Relaxed point defects in Ru3AlTi3TeNa (I-4m2)

Each is one defect in a periodic cell, named by the atoms that it adds and removes. Nearby atoms may have rearranged, and its site needn't be the most stable one. Unless it was free, the lattice is the bulk crystal's, which may come from another functional.

One interstitial He atom (Al8HeNa8Ru24Te8Ti24), relaxed in r2SCAN with the lattice free:
73
Lattice="-8.5788 -0.0002 -0.0013 -8.5791 -8.5792 -0.0015 -19.3001 -15.0132 17.4456" pbc="T T T"
Ti -15.013 -8.58 1.408
Ti -10.724 -8.58 1.409
Ti -10.724 -4.289 1.409
Ti -6.435 -4.289 1.409
Al -12.869 -6.435 1.483
Al -8.579 -6.434 1.484
Al -8.579 -2.145 1.486
Al -4.29 -2.145 1.486
Ru -19.304 -10.724 3.118
Ru -15.014 -10.724 3.119
Ru -17.159 -8.582 3.057
Ru -12.87 -8.58 3.06
Ru -15.013 -6.435 3.113
Ru -10.726 -6.435 3.114
Ru -12.869 -4.29 3.06
Ru -8.58 -4.288 3.058
Ti -17.158 -10.725 4.481
Ti -12.869 -10.724 4.479
Ti -15.015 -8.574 4.503
Ti -10.724 -8.574 4.504
Ti -12.869 -6.435 4.478
Ti -8.58 -6.434 4.478
Ti -10.725 -4.295 4.504
Ti -6.435 -4.295 4.504
Te -21.448 -12.878 6.638
Te -17.159 -12.915 6.614
Te -12.869 -8.57 6.64
Te -17.159 -8.534 6.614
Na -19.331 -10.724 7.43
Na -14.986 -10.724 7.43
Na -23.588 -15.014 7.482
Na -19.309 -15.014 7.482
He -17.156 -10.724 8.695
Na -21.444 -12.874 9.915
Na -12.865 -8.573 9.916
Na -25.733 -17.129 9.967
Na -17.154 -12.897 9.969
Te -23.58 -15.013 10.758
Te -19.308 -15.013 10.759
Te -19.345 -10.723 10.784
Te -14.964 -10.724 10.785
Ti -30.023 -19.303 12.92
Ti -25.734 -19.302 12.915
Ti -27.883 -17.158 12.894
Ti -23.584 -17.159 12.895
Ti -25.733 -15.014 12.919
Ti -21.444 -15.013 12.921
Ti -23.584 -12.868 12.895
Ti -19.304 -12.869 12.895
Ru -27.876 -19.303 14.34
Ru -23.591 -19.303 14.341
Ru -25.733 -17.158 14.279
Ru -21.444 -17.157 14.285
Ru -23.589 -15.013 14.339
Ru -19.299 -15.013 14.339
Ru -21.444 -12.869 14.285
Ru -17.154 -12.868 14.28
Al -30.023 -19.303 15.914
Al -25.734 -19.303 15.913
Al -25.734 -15.013 15.913
Al -21.444 -15.013 15.916
Ti -32.169 -21.448 15.988
Ti -27.878 -21.448 15.989
Ti -27.878 -17.158 15.99
Ti -23.59 -17.158 15.99
Ru -30.024 -21.448 17.421
Ru -25.734 -21.448 17.421
Ru -27.879 -19.303 17.422
Ru -23.59 -19.302 17.422
Ru -25.734 -17.158 17.422
Ru -21.445 -17.158 17.424
Ru -23.59 -15.014 17.423
Ru -19.3 -15.014 17.423
